Computed properties of PBiO5 (C2/c)

This crystal was modelled from VSbO5 (C2/c; itself a constructed crystal) by replacing Sb by Bi, then replacing V by P.

Method
We optimised the atoms and lattice with plane-wave r2SCAN in our DFT code, keeping the symmetry. We then ran the hybrid HSE06 (our DFT code) on the result. For comparison we relaxed it with PBEsol (our DFT code).

Computing times, on virtual CPUs of a shared AMD EPYC server
Method | k-points | One run
r2SCAN (our DFT code) | 5×5×4 | 45 s on 1 CPU
PBEsol (our DFT code) | 5×5×4 | 34 s on 1 CPU
TM (VASP) | 5×5×4 | not given
HSE06 (our DFT code) | 3×3×2 | 44 s on 1 CPU
DD-r2SCANH (VASP) | 3×3×2 | not given
One run is the wall time to compute the 14-atom cell from scratch, at fixed geometry with those k-points, plus any analysis of its bands, orbitals and charges, which differs between methods. One run of DD-r2SCANH (VASP) leaves out the run for its permittivity.

Spin-orbit coupling is left out of the properties listed below, though the crystal holds Bi. The formation energy's elemental references include orthorhombic P.

Structure
The crystal is monoclinic (C2/c). Its primitive cell in fractional coordinates:
a, b, c = 5.454, 5.454, 7.335 Å; α, β, γ = 107.01°, 107.01°, 99.42°
O 0.1063 0.8937 0.75
O 0.8937 0.1063 0.25
O 0.8756 0.3283 0.6447
O 0.1244 0.6717 0.3553
O 0.6717 0.1244 0.8553
O 0.3283 0.8756 0.1447
O 0.737 0.6126 0.909
O 0.263 0.3874 0.091
O 0.3874 0.263 0.591
O 0.6126 0.737 0.409
P 0.668 0.332 0.75
P 0.332 0.668 0.25
Bi 0 0 0.5
Bi 0 0 0

Properties
Property | Method and value
Band gap (eV) | r2SCAN gives 1.56, HSE06 gives 2.50, PBEsol gives 1.13
Formation energy (eV/atom) | r2SCAN gives −1.573, PBEsol gives −1.508
Volume per atom (Å³) | r2SCAN gives 13.71, PBEsol gives 13.85
Mean static permittivity | r2SCAN gives 10.0

In r2SCAN the gap is direct; the valence edge is mainly O p; the conduction edge is mainly O p and Bi s. The hybrid DD-r2SCANH in the program VASP disagrees on the band gap, giving 3.42 eV. Local-orbital vdW-DF in the program SIESTA disagrees on the volume per atom, giving 14.84 Å³.

Stability
At 0 K, r2SCAN finds no imaginary vibration at the zone centre.